Relaxed point defects in Al2MgNaSbTe3 (Cm)

Each is one defect in a periodic cell, named by the atoms that it adds and removes. Nearby atoms may have rearranged, and its site needn't be the most stable one. Unless it was free, the lattice is the bulk crystal's, which may come from another functional.

Na in place of one Te atom (Al12Mg6Na7Sb6Te17, charge +3), relaxed in r2SCAN+rVV10:
48
Lattice="6.3109 -6.5637 7.9951 6.3109 6.5637 7.9951 -8.5956 -6.5637 7.8899" pbc="T T T"
Te -0.142 -4.082 5.253
Na 2.763 -4.202 6.047
Na 4.395 -0.026 6.219
Te -3.622 -4.31 7.53
Al -1.043 -4.34 7.743
Te 3.901 -2.336 8.147
Te 3.883 2.292 8.12
Al -1.152 0.008 8.765
Sb -0.298 -6.562 9.018
Sb -0.289 -2.331 9.425
Sb 7.203 0.014 9.411
Al 2.271 -6.562 9.65
Al -5.036 -4.372 9.683
Al 2.243 -2.11 10.124
Al 2.248 2.124 10.116
Mg 5.219 -3.537 10.74
Mg 5.242 3.541 10.758
Te -4.612 -6.568 11.119
Te 2.714 -8.599 11.382
Mg -1.811 -6.553 11.424
Te 2.693 -4.523 11.386
Te 2.924 0.007 11.581
Mg -1.92 -2.23 11.798
Mg 5.805 -0.001 11.991
Na 4.591 -6.531 13.008
Te 6.158 -2.49 13.239
Te -1.325 0.014 13.238
Te -1.588 -8.61 13.323
Te -1.602 -4.491 13.318
Na 9.065 -2.387 14.035
Na 1.282 -8.728 14.085
Na 1.27 -4.471 14.099
Na 1.437 -0.035 14.199
Te 2.69 -2.317 15.524
Te 2.833 -6.596 15.639
Te 10.101 -0.014 15.563
Al 5.266 -2.217 15.732
Al -2.201 0.012 15.707
Al -2.025 -8.732 15.909
Al -2.043 -4.375 15.901
Sb -1.291 -2.113 17.043
Sb -1.287 -10.999 17.052
Sb 6.023 -4.218 17.422
Al 1.207 -6.56 17.741
Al 1.271 -2.195 17.674
Te 1.683 -8.755 19.158
Te 1.686 -4.367 19.161
Mg 4.393 -4.304 19.793

Na in place of one Te atom (Al12Mg6Na7Sb6Te17, charge -1), relaxed in r2SCAN+rVV10:
48
Lattice="6.3109 -6.5637 7.9951 6.3109 6.5637 7.9951 -8.5956 -6.5637 7.8899" pbc="T T T"
Mg -0.605 -2.107 3.992
Te -0.114 -4.376 5.553
Na 2.891 -4.368 5.825
Te -0.52 -0.02 5.814
Na 2.539 -0.003 5.973
Te -3.592 -3.945 7.643
Te 3.678 -2.187 7.733
Te 3.77 2.145 7.716
Al -8.452 -6.604 7.961
Al -0.98 -4.326 8.068
Al 6.288 -2.135 8.167
Al 6.378 2.075 8.156
Sb -0.344 -6.6 9.341
Sb 7.116 -4.393 9.424
Sb 7.242 -0.047 9.481
Sb 7.124 4.335 9.457
Sb -0.33 -2.222 9.582
Al 2.321 -6.566 9.739
Al -5.154 -4.304 9.726
Al 2.28 -2.172 9.872
Al 2.313 2.208 9.864
Te -4.565 -6.593 11.052
Te 2.962 -8.641 11.275
Te 2.946 -4.473 11.27
Te 2.875 0.007 11.38
Mg -1.821 -6.557 11.814
Mg -2.022 -2.288 11.899
Mg 5.696 -0.014 11.854
Mg 5.708 -4.517 11.951
Na 1.054 -2.593 12.849
Na 1.052 -9.838 13.237
Te -1.677 -8.792 13.453
Te -1.248 -4.446 13.54
Te 6.152 -2.239 13.51
Te -1.085 -0.053 13.485
Na 9.113 -2.219 13.924
Na 2.595 -6.036 14.013
Na 2.002 0.069 14.391
Te 2.665 -2.615 15.52
Te 10.155 0.002 15.623
Al 5.282 -2.292 16.022
Al 4.613 -6.601 16.537
Al 1.579 -6.663 16.882
Sb 6.018 -4.392 17.497
Al 1.173 -2.329 17.674
Te 1.709 -4.587 18.933
Te 1.678 -8.638 19.04
Mg 4.343 -4.463 19.791

Na in place of one Te atom (Al12Mg6Na7Sb6Te17, charge +2, atomic moments summing to 0.2 μB), relaxed in r2SCAN+rVV10:
48
Lattice="6.3109 -6.5637 7.9951 6.3109 6.5637 7.9951 -8.5956 -6.5637 7.8899" pbc="T T T"
Mg -0.789 -2.177 3.737
Te -0.158 0.001 5.309
Te -0.432 -4.374 5.354
Na 2.487 -4.467 5.909
Na 1.881 -0.005 7.429
Te 3.784 -2.28 7.488
Te 3.784 2.271 7.486
Te -3.705 -4.526 7.774
Al -1.096 -4.34 7.903
Sb -0.19 -6.562 9.069
Sb -0.361 -2.135 9.181
Sb 7.076 -4.366 9.333
Sb 7.109 0 9.288
Sb 7.077 4.37 9.332
Al 2.409 -6.563 9.528
Al 2.277 -2.266 9.634
Al 2.278 2.264 9.632
Al -5.255 -4.152 9.758
Te 2.871 -0.001 10.956
Te 2.75 -8.706 11.126
Te 2.75 -4.422 11.127
Mg 5.521 -4.389 11.731
Mg -1.785 -2.113 11.661
Mg 5.584 -0.001 11.694
Mg -0.569 -6.562 11.81
Te -1.485 -8.718 13.247
Na -3.961 -6.558 13.157
Te -1.477 -4.404 13.25
Te 5.876 -2.193 13.349
Te -1.102 0.001 13.334
Na 1.849 -0.001 13.747
Na 1.491 -9.039 13.938
Na 1.501 -4.087 13.941
Na 8.797 -2.114 13.897
Te 2.495 -6.564 15.367
Te 10.25 -0.01 15.469
Al 5.077 -6.563 15.746
Al -2.203 -8.751 15.841
Al -2.202 -4.375 15.842
Te 2.607 -2.037 15.773
Al -2.074 0.002 15.788
Al 5.216 -2.222 15.9
Sb 5.951 -4.428 17.175
Al 1.138 -6.563 17.582
Al 1.055 -2.416 17.754
Te 1.728 -8.626 19.174
Te 1.729 -4.503 19.179
Mg 4.528 -4.449 19.656

Na in place of one Sb atom (Al12Mg6Na7Sb5Te18, charge -4), loosely relaxed in r2SCAN+rVV10:
48
Lattice="6.3109 -6.5637 7.9951 6.3109 6.5637 7.9951 -8.5956 -6.5637 7.8899" pbc="T T T"
Mg -0.799 -2.297 3.718
Te -0.058 -4.362 5.313
Te -0.368 0.003 5.311
Na 2.922 -4.352 5.919
Na 2.53 -0.01 5.97
Te -3.479 -4.363 7.73
Te 3.758 -2.125 7.677
Te 3.759 2.111 7.673
Al -1.106 0.005 7.88
Al -1.107 -4.947 9.101
Sb -0.294 -2.216 9.194
Sb 7.15 0.001 9.241
Sb 7.092 -4.404 9.3
Sb 7.091 4.405 9.301
Al -5.189 -4.402 9.641
Al 2.285 -2.153 9.849
Al 2.284 2.151 9.842
Al 0.716 -6.559 10.205
Te 2.785 -8.832 11.179
Te -4.695 -6.563 11.187
Te 2.78 -4.297 11.189
Te 2.995 0.001 11.231
Mg -1.781 -6.558 11.503
Mg -1.725 -2.153 11.65
Mg 5.51 -4.262 11.713
Mg 5.81 0.003 11.742
Te -1.439 -8.749 13.341
Te -1.439 -4.368 13.341
Te 6.236 -2.196 13.314
Te -1.132 0.005 13.327
Na 1.542 -8.94 13.876
Na 1.538 -4.188 13.887
Na 9.218 -2.231 13.91
Na 1.831 -0.005 14.004
Na 7.092 0.003 15.129
Te 2.579 -6.565 15.459
Te 2.832 -2.205 15.728
Te 10.092 -0.012 15.711
Al -2.228 -8.778 15.843
Al -2.228 -4.347 15.843
Al 5.202 -1.604 17.094
Sb 6.017 -4.334 17.183
Al 1.152 -6.564 17.609
Al 1.121 -2.163 17.638
Te 1.779 -8.727 19.06
Te 1.782 -4.402 19.061
Mg 4.591 -4.4 19.641
Al 4.034 -6.563 23.734

Na in place of one Sb atom (Al12Mg6Na7Sb5Te18, charge -3, atomic moments summing to 0.4 μB), loosely relaxed in r2SCAN+rVV10:
48
Lattice="6.3109 -6.5637 7.9951 6.3109 6.5637 7.9951 -8.5956 -6.5637 7.8899" pbc="T T T"
Mg -0.759 -2.216 3.7
Te -0.196 -4.338 5.266
Te -0.257 0.002 5.37
Na 2.783 -4.234 5.934
Na 2.658 -0.004 5.981
Te 3.77 -2.132 7.749
Te 3.772 2.123 7.749
Te -3.459 -4.38 7.751
Al -1.066 0 7.916
Al -1.021 -5.24 8.887
Sb 7.095 -4.41 9.28
Sb -0.314 -2.299 9.259
Sb 7.159 0.002 9.255
Sb 7.098 4.414 9.281
Al -5.175 -4.426 9.651
Al 1.386 -6.565 9.873
Al 2.258 -2.179 9.891
Al 2.26 2.18 9.891
Te 2.787 -8.759 11.236
Te -4.613 -6.562 11.189
Te 2.787 -4.366 11.236
Te 2.882 0.001 11.309
Mg -1.624 -6.56 11.456
Mg 5.551 -4.342 11.697
Mg -1.803 -2.181 11.672
Mg 5.702 0.002 11.698
Te -1.408 -8.731 13.322
Te -1.403 -4.389 13.326
Te 6.11 -2.221 13.265
Te -1.316 0 13.345
Na 9.092 -2.336 13.937
Na 1.547 -8.939 13.961
Na 1.553 -4.194 13.964
Na 1.642 0.002 14.101
Na 7.103 0.003 14.81
Te 2.623 -6.569 15.513
Te 2.851 -2.182 15.745
Al -2.207 -8.76 15.84
Al -2.205 -4.362 15.841
Te 9.923 0 15.774
Al 12.543 0.001 15.896
Al 5.294 -1.329 16.874
Sb 5.998 -4.264 17.255
Al 1.156 -6.565 17.646
Al 1.138 -2.134 17.647
Te 1.713 -8.745 19.099
Te 1.716 -4.382 19.095
Mg 4.509 -4.38 19.668

Na in place of one Al atom (Al11Mg6Na7Sb6Te18, charge -1, atomic moments summing to 0.6 μB), relaxed in r2SCAN+rVV10:
48
Lattice="6.3109 -6.5637 7.9951 6.3109 6.5637 7.9951 -8.5956 -6.5637 7.8899" pbc="T T T"
Mg -0.787 -2.304 3.825
Te -0.346 -0.004 5.358
Te -0.184 -4.422 5.522
Na 2.719 -4.424 5.974
Na 2.56 0.004 5.969
Te -3.723 -4.234 7.636
Te 3.709 -2.192 7.658
Te 3.71 2.199 7.657
Al -1.13 -4.443 8.025
Sb -0.372 -2.166 9.275
Sb 7.091 -0.004 9.332
Sb -0.342 -6.566 9.363
Sb 7.097 -4.36 9.365
Sb 7.093 4.355 9.365
Al -5.199 -4.33 9.734
Na 2.611 -6.576 9.806
Al 2.242 -2.182 9.813
Al 2.243 2.172 9.812
Te 2.934 -0.006 11.107
Te -4.738 -6.565 11.156
Te 2.83 -9.035 11.392
Te 2.829 -4.11 11.386
Mg -1.968 -6.57 11.621
Mg 5.523 -4.269 11.817
Mg -1.781 -2.086 11.758
Mg 5.655 -0.004 11.819
Te -1.573 -8.761 13.32
Te -1.571 -4.38 13.32
Te -0.788 -0.007 13.338
Te 6.123 -2.152 13.516
Na 1.327 -8.751 13.888
Na 1.328 -4.373 13.886
Na 2.142 0.008 13.92
Na 9.022 -2.131 13.971
Te 10.471 0.003 15.348
Te 2.558 -6.56 15.527
Te 2.583 -2.321 15.627
Al -1.955 -0.003 15.715
Al -2.28 -8.764 15.857
Al 5.171 -6.565 15.878
Al -2.279 -4.37 15.857
Al 5.178 -2.125 16.02
Sb 5.938 -4.401 17.273
Al 1.122 -6.565 17.673
Al 1.109 -2.236 17.727
Te 1.73 -8.699 19.167
Te 1.735 -4.43 19.163
Mg 4.532 -4.49 19.754

Mg in place of one Te atom (Al12Mg7Na6Sb6Te17, charge +2), relaxed in r2SCAN+rVV10:
48
Lattice="6.3109 -6.5637 7.9951 6.3109 6.5637 7.9951 -8.5956 -6.5637 7.8899" pbc="T T T"
Al 0.017 -0.002 0.033
Mg -0.726 -2.242 3.758
Te -0.091 -4.339 5.453
Na 2.888 -4.271 5.829
Na 2.289 0.083 5.842
Te 3.848 2.156 7.486
Te -3.691 -4.219 7.583
Te 3.626 -2.038 7.644
Al -0.995 -4.405 7.907
Al 6.248 -2.159 7.996
Al -0.696 0.081 8.058
Mg -3.144 -1.694 8.686
Sb -0.401 -6.551 9.347
Sb 7.106 4.378 9.349
Sb 7.03 -4.354 9.351
Sb -0.347 -2.213 9.396
Sb 7.111 -0.021 9.352
Al 2.409 2.232 9.64
Al 2.236 -6.461 9.749
Al -5.272 -4.403 9.755
Al 2.341 -2.088 9.85
Te 2.852 -8.711 11.116
Te -4.644 -6.571 11.144
Te 2.888 0.116 11.235
Te 2.711 -4.288 11.29
Mg -1.873 -6.467 11.826
Mg 5.493 -4.272 11.758
Mg 5.673 0.011 11.831
Mg -1.777 -2.335 11.987
Te -1.617 -8.771 13.344
Te 6.196 -2.194 13.436
Te -1.442 -0.007 13.397
Te 5.362 -6.551 13.491
Te -0.898 -4.461 13.512
Na 1.296 -8.806 13.676
Na 1.484 0.009 13.885
Na 9.102 -2.065 14.024
Na 2.231 -5.041 14.334
Te 2.631 -2.25 15.46
Te 10.052 0.155 15.667
Al -2.149 -4.395 15.851
Al 5.226 -2.136 15.892
Sb 6.057 -4.263 17.338
Al 1.172 -6.525 17.418
Al 1.147 -2.172 17.603
Te 1.735 -4.403 18.946
Te 1.759 -8.802 19.155
Mg 4.432 -4.422 19.711

Mg in place of one Te atom (Al12Mg7Na6Sb6Te17, charge +4), relaxed in r2SCAN+rVV10:
48
Lattice="6.3109 -6.5637 7.9951 6.3109 6.5637 7.9951 -8.5956 -6.5637 7.8899" pbc="T T T"
Mg -0.731 -2.108 3.918
Na 3.182 0 4.633
Te -0.291 -4.345 5.472
Te 0.154 -0.001 5.488
Na 2.608 -4.031 6.099
Te -3.732 -4.344 7.678
Te 3.794 1.442 7.749
Te 3.802 -1.454 7.756
Al -1.004 0 7.879
Al -1.057 -4.296 7.953
Sb -0.427 -6.565 9.261
Sb -0.37 -2.146 9.334
Mg -3.538 -6.557 9.43
Sb 6.929 -4.39 9.39
Sb 6.92 4.39 9.385
Sb 7.265 0.001 9.487
Al 2.257 -6.564 9.659
Al -5.36 -4.154 9.727
Al 2.193 -2.056 9.914
Al 2.192 2.053 9.912
Te 2.876 -8.763 11.059
Te 2.871 -4.368 11.067
Te 2.845 -0.001 11.451
Mg -1.876 -2.169 11.737
Mg 5.577 -4.461 11.911
Mg 5.667 -0.002 11.873
Mg -1.227 -6.561 11.985
Te -1.407 -8.807 13.447
Te -1.423 -4.315 13.445
Te -1.471 0.004 13.369
Te 6.019 -2.224 13.466
Na 1.583 -8.778 13.795
Na 1.57 -4.35 13.801
Na 1.365 0.011 14.021
Na 8.921 -2.527 14.091
Te 2.695 -6.561 15.517
Te 9.94 0.003 15.457
Te 2.577 -2.205 15.668
Al 5.254 -2.269 15.947
Al 12.545 0.004 15.929
Al -2.115 -8.652 15.971
Al -2.126 -4.479 15.969
Sb 5.939 -4.418 17.33
Al 1.287 -6.565 17.702
Al 0.939 -2.431 17.7
Te 1.665 -8.729 19.265
Te 1.663 -4.396 19.265
Mg 4.435 -4.387 19.734

Mg in place of one Te atom (Al12Mg7Na6Sb6Te17, charge -2), relaxed in r2SCAN+rVV10:
48
Lattice="6.3109 -6.5637 7.9951 6.3109 6.5637 7.9951 -8.5956 -6.5637 7.8899" pbc="T T T"
Mg -0.593 -2.112 3.803
Te 0.175 0.019 5.426
Te -0.097 -4.323 5.478
Na 2.929 -4.366 5.763
Na 3.168 -0.166 5.866
Te -3.632 -4.038 7.637
Te 3.662 2.241 7.57
Al -1.041 0.041 7.822
Al -8.479 -6.515 7.939
Te 3.533 -2.323 7.885
Al -0.965 -4.3 7.988
Al 6.273 2.241 7.959
Al 6.146 -2.215 8.066
Sb -0.349 -6.555 9.305
Sb 7.232 -4.301 9.333
Sb 7.158 4.376 9.313
Sb -0.292 -2.14 9.409
Sb 6.742 0.03 9.383
Al 2.306 -6.552 9.811
Al 2.286 2.23 9.792
Al -5.031 -4.177 10.016
Al 2.246 -2.282 10.122
Te -4.595 -6.617 10.894
Te 2.88 -8.716 11.292
Te 2.727 0.067 11.351
Te 2.898 -4.53 11.455
Mg -1.944 -6.438 11.707
Mg 5.737 -4.424 11.774
Mg -1.849 -2.222 11.824
Mg 5.473 0.058 11.913
Te -1.919 -8.763 13.312
Te 6.153 -2.174 13.408
Te -1.328 0.047 13.398
Te -1.11 -4.407 13.459
Na 1.018 -8.785 13.781
Na 9.108 -2.09 13.808
Na 1.554 0.118 14.167
Na 2.061 -5.158 14.437
Te 2.634 -2.353 15.394
Te 10.105 0.027 15.68
Al 5.22 -2.185 15.904
Mg 3.007 -7.841 16.365
Al 0.773 -6.503 17.055
Sb 5.983 -4.351 17.283
Al 1.245 -2.327 17.67
Te 1.624 -4.656 18.803
Te 1.74 -8.276 18.966
Mg 4.31 -4.46 19.605

Mg in place of one Te atom (Al12Mg7Na6Sb6Te17, charge +1, atomic moments summing to 0.3 μB), relaxed in r2SCAN+rVV10:
48
Lattice="6.3109 -6.5637 7.9951 6.3109 6.5637 7.9951 -8.5956 -6.5637 7.8899" pbc="T T T"
Mg -0.691 -2.225 3.785
Te -0.07 -4.34 5.481
Te -0.718 0.016 5.464
Na 2.922 -4.296 5.785
Na 2.333 0.058 5.917
Te 3.796 2.21 7.49
Te -3.64 -4.169 7.573
Te 3.625 -2.101 7.661
Al -8.57 -6.561 7.913
Al -0.947 -4.369 7.959
Al 6.229 -2.153 7.999
Al -0.96 0.053 8.081
Sb 7.072 -4.345 9.325
Sb 7.101 4.378 9.343
Sb -0.371 -6.552 9.362
Sb -0.29 -2.205 9.417
Sb 6.957 -0.006 9.406
Al -5.227 -4.387 9.728
Al 2.363 2.226 9.655
Al 2.269 -6.487 9.794
Al 2.332 -2.161 9.87
Te -4.641 -6.568 11.131
Te 2.871 -8.736 11.156
Te 2.846 0.087 11.227
Te 2.793 -4.34 11.334
Mg -1.871 -6.47 11.826
Mg 5.58 -4.308 11.764
Mg -1.732 -2.357 11.94
Mg 5.588 0.025 11.897
Te -1.64 -8.783 13.34
Te -1.446 -0.015 13.382
Te -0.905 -4.478 13.538
Te 6.183 -2.187 13.453
Na 1.275 -8.707 13.719
Na 9.112 -2.023 13.934
Na 1.492 0.063 13.908
Na 2.347 -5.092 14.401
Te 2.638 -2.232 15.451
Te 10.053 0.14 15.681
Al -2.203 -4.392 15.854
Al 5.236 -2.15 15.927
Mg 3.121 -8.122 16.61
Al 1.005 -6.518 17.239
Sb 6.031 -4.298 17.333
Al 1.144 -2.178 17.591
Te 1.699 -4.445 18.87
Te 1.794 -8.779 19.091
Mg 4.398 -4.432 19.678

Mg in place of one Te atom (Al12Mg7Na6Sb6Te17, charge -1, atomic moments summing to 0.3 μB), relaxed in r2SCAN+rVV10:
48
Lattice="6.3109 -6.5637 7.9951 6.3109 6.5637 7.9951 -8.5956 -6.5637 7.8899" pbc="T T T"
Mg -0.593 -2.106 3.83
Te 0.191 0.026 5.43
Te -0.089 -4.318 5.488
Na 2.928 -4.398 5.759
Na 3.175 -0.128 5.885
Te -3.603 -4.066 7.543
Te 3.686 2.254 7.611
Te 3.545 -2.326 7.849
Al -1.041 0.04 7.812
Al -8.514 -6.533 7.919
Al -0.931 -4.306 7.998
Al 6.146 -2.173 8.045
Al 6.296 2.237 7.984
Sb -0.331 -6.555 9.327
Sb 7.156 -4.303 9.306
Sb 7.145 4.393 9.332
Sb -0.29 -2.129 9.411
Sb 6.767 0.029 9.407
Al 2.308 -6.553 9.837
Al -5.125 -4.231 9.759
Al 2.266 2.228 9.792
Al 2.25 -2.276 10.065
Te -4.574 -6.51 10.9
Te 2.883 -8.722 11.323
Te 2.753 0.055 11.333
Te 2.905 -4.507 11.469
Mg -1.9 -6.431 11.723
Mg 5.735 -4.415 11.806
Mg -1.807 -2.237 11.842
Mg 5.495 0.061 11.933
Te -1.933 -8.748 13.3
Te 6.148 -2.17 13.43
Te -1.376 0.05 13.385
Te -1.094 -4.406 13.485
Na 0.998 -8.731 13.801
Na 9.104 -2.092 13.826
Na 1.524 0.086 14.107
Na 2.05 -5.132 14.477
Te 2.642 -2.317 15.444
Te 10.085 0.022 15.699
Al 5.237 -2.183 15.927
Mg 3.014 -7.863 16.35
Al 0.799 -6.565 17.125
Sb 5.973 -4.365 17.294
Al 1.209 -2.262 17.665
Te 1.612 -4.61 18.796
Te 1.763 -8.513 18.962
Mg 4.293 -4.448 19.604

Mg in place of one Sb atom (Al12Mg7Na6Sb5Te18, charge +1), relaxed in r2SCAN+rVV10:
48
Lattice="6.3109 -6.5637 7.9951 6.3109 6.5637 7.9951 -8.5956 -6.5637 7.8899" pbc="T T T"
Mg -0.59 -2.319 3.772
Te -0.677 -0.003 5.311
Te -0.074 -4.456 5.454
Na 2.843 -4.512 6.026
Na 2.145 -0.007 6.022
Te 3.919 -2.111 7.416
Te 3.923 2.097 7.414
Te -3.8 -4.361 7.548
Al -1.235 -4.348 7.798
Sb -0.309 -2.225 9.237
Sb 7.132 -0.002 9.323
Mg -0.236 -6.563 9.442
Sb 7.178 -4.374 9.355
Sb 7.18 4.373 9.355
Al 2.37 -2.158 9.562
Al 2.377 2.142 9.564
Al -5.146 -4.343 9.76
Al 2.375 -6.581 9.94
Te 2.88 -0.009 11.031
Te 3.036 -8.98 11.123
Te 3.023 -4.17 11.115
Te -4.783 -6.561 11.24
Mg -1.774 -2.226 11.749
Mg 5.61 0.002 11.726
Mg 5.708 -4.258 11.759
Te -1.282 -8.635 13.3
Te -1.28 -4.496 13.298
Te 6.232 -2.117 13.436
Te -1.315 -0.004 13.351
Mg -3.156 -6.564 13.521
Na 1.617 0.012 13.742
Na 1.673 -8.681 13.751
Na 1.673 -4.427 13.753
Na 9.147 -2.076 14.014
Te 2.515 -2.178 15.544
Te 2.539 -6.554 15.629
Al -2.048 -8.801 15.831
Al -2.044 -4.329 15.83
Al 5.079 -2.232 15.78
Te 10.204 -0.015 15.806
Al 5.12 -6.563 15.897
Al -2.115 -0.002 15.879
Sb 6.009 -4.337 17.234
Al 1.13 -6.56 17.764
Al 1.167 -2.215 17.756
Te 1.778 -8.745 19.178
Te 1.779 -4.377 19.18
Mg 4.537 -4.343 19.747

Mg in place of one Sb atom (Al12Mg7Na6Sb5Te18, charge +3), relaxed in r2SCAN+rVV10:
48
Lattice="6.3109 -6.5637 7.9951 6.3109 6.5637 7.9951 -8.5956 -6.5637 7.8899" pbc="T T T"
Mg -0.703 -2.132 3.733
Te -0.348 -0.004 5.45
Te -0.066 -4.396 5.484
Na 2.942 -4.203 5.885
Na 2.509 0.005 6.061
Te -3.635 -4.54 7.588
Te 3.85 -2.107 7.652
Te 3.854 2.117 7.651
Al -1.153 -4.042 7.865
Al -1.137 -0.002 7.96
Sb 7.103 -4.399 9.337
Sb 7.109 4.397 9.337
Sb -0.282 -2.123 9.405
Sb 7.135 0 9.403
Al -5.184 -4.394 9.686
Al 2.363 -2.163 9.738
Al 2.366 2.17 9.737
Al 2.273 -6.559 9.776
Te 2.822 -8.749 11.185
Te -4.774 -6.565 11.205
Te 2.823 -4.371 11.186
Te 2.825 0.003 11.257
Mg 5.607 -4.438 11.729
Mg 5.562 -0.001 11.747
Mg -1.888 -2.263 11.769
Mg -2.384 -6.563 12.514
Te -1.605 -0.003 13.316
Te -1.221 -8.788 13.458
Te -1.216 -4.341 13.46
Te 6.248 -2.171 13.478
Na 1.299 0.007 13.82
Na 9.259 -2.353 13.878
Na 1.703 -8.802 13.952
Na 1.709 -4.315 13.954
Mg 6.931 -0.001 15.342
Te 2.612 -6.561 15.593
Te 2.68 -2.012 15.585
Te 9.964 0.005 15.587
Al -2.161 -8.75 15.934
Al -2.158 -4.378 15.934
Al 5.156 -2.535 15.854
Al -2.246 -0.002 15.853
Sb 6.03 -4.444 17.402
Al 1.143 -6.566 17.695
Al 1.131 -2.174 17.683
Te 1.73 -8.792 19.056
Te 1.727 -4.342 19.06
Mg 4.421 -4.306 19.764

Mg in place of one Sb atom (Al12Mg7Na6Sb5Te18, charge -1), relaxed in r2SCAN+rVV10:
48
Lattice="6.3109 -6.5637 7.9951 6.3109 6.5637 7.9951 -8.5956 -6.5637 7.8899" pbc="T T T"
Mg -0.687 -1.948 3.654
Te -0.212 -4.084 5.259
Te -0.156 0.168 5.434
Na 2.81 -0.042 5.84
Na 2.638 -4.446 6.034
Te -3.841 -4.096 7.46
Te 3.745 -2.191 7.634
Te 3.738 2.176 7.591
Al -1.2 -4.315 7.751
Al -1.04 -0.019 7.943
Mg 0.004 -6.49 8.52
Sb 7.076 4.264 9.248
Sb -0.368 -2.211 9.293
Sb 7.123 -0.058 9.336
Sb 7.104 -4.376 9.472
Al -5.176 -4.314 9.636
Al 2.402 -6.467 9.681
Al 2.267 -2.164 9.758
Al 2.344 2.233 9.775
Te -4.606 -6.612 10.969
Te 2.899 -8.704 11.183
Mg -1.836 -7.046 11.232
Te 3.009 -4.258 11.235
Te 2.953 0.027 11.164
Mg -1.803 -2.296 11.759
Mg 5.688 0.126 11.878
Mg 5.693 -4.023 12.066
Te -1.522 -4.705 13.139
Te -1.492 -8.898 13.334
Te -1.006 -0.185 13.416
Na 1.382 -4.469 13.746
Na 1.403 -8.505 13.755
Te 6.029 -1.818 13.949
Na 9.014 -2.078 14.023
Na 1.956 0.006 13.972
Te 2.666 -6.505 15.57
Te 2.487 -2.401 15.579
Te 10.347 0.042 15.616
Al -2.238 -4.501 15.744
Al -2.247 -8.825 15.898
Al -2.007 -0.02 15.861
Al 4.86 -2.247 16.639
Sb 6.027 -4.499 17.396
Al 1.164 -6.588 17.677
Al 1.04 -2.31 17.688
Te 1.722 -8.745 19.178
Te 1.731 -4.458 19.198
Mg 4.528 -4.632 19.815

Mg in place of one Sb atom (Al12Mg7Na6Sb5Te18, charge -3), relaxed in r2SCAN+rVV10:
48
Lattice="6.3109 -6.5637 7.9951 6.3109 6.5637 7.9951 -8.5956 -6.5637 7.8899" pbc="T T T"
Mg -0.693 -2.222 3.829
Te -0.036 0.001 5.441
Te -0.211 -4.395 5.529
Na 3.054 0.006 5.76
Na 2.796 -4.371 6.01
Te -3.724 -4.145 7.537
Te 3.723 -2.148 7.747
Te 3.727 2.151 7.751
Al -8.587 -6.563 7.894
Al -1.014 0.002 7.942
Al -1.192 -4.468 8.44
Sb 7.139 -0.002 9.294
Sb 7.097 -4.39 9.38
Sb -0.342 -2.112 9.4
Sb 7.097 4.394 9.382
Al -5.175 -4.396 9.647
Al 1.746 -6.561 9.926
Al 2.27 -2.18 9.893
Al 2.27 2.184 9.894
Mg -1.083 -6.561 10.375
Te -4.28 -6.563 10.917
Te 2.862 -8.797 11.304
Te 2.865 -4.327 11.301
Te 2.927 0.001 11.302
Mg 5.621 -4.34 11.823
Mg -1.841 -2.18 11.831
Mg 5.718 0.001 11.795
Te -1.645 -8.629 13.294
Te -1.639 -4.495 13.297
Te -1.22 0.001 13.446
Te 6.1 -2.167 13.523
Na 1.263 -8.642 13.835
Na 1.268 -4.49 13.83
Na 9.107 -2.199 13.999
Na 1.747 -0.007 14.076
Te 2.68 -6.565 15.526
Te 2.587 -2.426 15.536
Mg 6.655 -0.001 15.537
Al -2.231 -8.788 15.844
Al -2.227 -4.338 15.847
Te 9.986 -0.003 15.863
Al 5.116 -2.093 16.441
Sb 5.968 -4.45 17.398
Al 1.164 -6.562 17.639
Al 1.135 -2.167 17.644
Te 1.698 -8.723 19.125
Te 1.698 -4.403 19.128
Mg 4.469 -4.382 19.829

Mg in place of one Sb atom (Al12Mg7Na6Sb5Te18, charge +2, atomic moments summing to 0.3 μB), relaxed in r2SCAN+rVV10:
48
Lattice="6.3109 -6.5637 7.9951 6.3109 6.5637 7.9951 -8.5956 -6.5637 7.8899" pbc="T T T"
Mg -0.652 -2.264 3.735
Te -0.647 -0.005 5.333
Te -0.124 -4.407 5.419
Na 2.786 -4.428 5.986
Na 2.177 -0.008 6.009
Te 3.932 -2.116 7.432
Te 3.935 2.102 7.431
Te -3.738 -4.433 7.61
Al -1.201 -4.127 7.767
Mg -0.287 -6.559 9.27
Sb -0.3 -2.152 9.302
Sb 7.13 -0.004 9.339
Sb 7.179 -4.385 9.363
Sb 7.183 4.38 9.361
Al 2.379 -2.141 9.55
Al 2.385 2.126 9.552
Al 2.531 -6.576 9.793
Al -5.144 -4.354 9.801
Te 2.925 -8.895 11.089
Te 2.914 -4.252 11.086
Te 2.89 -0.009 11.051
Te -4.756 -6.562 11.272
Mg 5.649 -4.313 11.728
Mg 5.61 -0.002 11.734
Mg -1.808 -2.236 11.801
Te -1.264 -8.638 13.326
Te -1.259 -4.495 13.324
Te 6.185 -2.167 13.409
Te -1.286 -0.006 13.356
Mg -3.125 -6.566 13.547
Na 1.63 0.004 13.749
Na 1.675 -8.751 13.827
Na 1.676 -4.333 13.832
Na 9.092 -2.151 13.976
Te 2.523 -6.546 15.611
Te 2.588 -2.103 15.622
Te 10.228 -0.01 15.636
Al -2.034 -8.805 15.848
Al -2.03 -4.33 15.847
Al 5.118 -2.453 15.757
Al 5.095 -6.565 15.897
Al -2.08 -0.003 15.87
Sb 6.019 -4.417 17.299
Al 1.126 -6.563 17.756
Al 1.169 -2.21 17.804
Te 1.771 -8.74 19.176
Te 1.772 -4.39 19.181
Mg 4.504 -4.336 19.799
